Relaxed crystal structures

In2Ge2O7 (P21/c), relaxed in r2SCAN:
{"group": "P2_1/c", "cell": {"a": 4.948, "b": 10.503, "c": 5.468, "beta": 96.35}, "sites": [["In", "4e", 0.3943, 0.1507, 0.5969], ["Ge", "4e", 0.1376, 0.6203, 0.3405], ["O", "2a", 0, 0, 0], ["O", "4e", 0.1307, 0.2165, 0.2842], ["O", "4e", 0.2984, 0.545, 0.1076], ["O", "4e", 0.3854, 0.6933, 0.5475]]}
